Relaxed crystal structures

WSi2N4 (P-6m2), relaxed in r2SCAN:
{"group": "P-6m2", "cell": {"a": 2.896, "c": 10.875}, "sites": [["W", "1a", 0, 0, 0], ["N", "2h", "1/3", "2/3", 0.1151], ["Si", "2h", "1/3", "2/3", 0.2746], ["N", "2i", "2/3", "1/3", 0.3199]]}

BeSiN2 (P-42c), relaxed in r2SCAN:
{"group": "P-42c", "cell": {"a": 4.046, "c": 8.115}, "sites": [["Be", "2e", 0, 0, 0], ["Be", "2b", 0.5, 0, 0.25], ["Si", "2f", 0.5, 0.5, 0], ["Si", "2d", 0, 0.5, 0.25], ["N", "8n", 0.2483, 0.254, 0.1247]]}
